Relaxed crystal structures

Cd2BeTe3 (Cc), relaxed in r2SCAN+rVV10:
{"group": "Cc", "cell": {"a": 7.571, "b": 13.286, "c": 7.513, "beta": 108.39}, "sites": [["Be", "4a", 0, 0.0763, 0], ["Cd", "4a", -0.0052, 0.2422, 0.4964], ["Cd", "4a", 0.0018, 0.4136, -0.0033], ["Te", "4a", 0.3401, 0.0844, 0.1039], ["Te", "4a", 0.3824, 0.2707, 0.6041], ["Te", "4a", 0.3928, 0.4338, 0.1501]]}
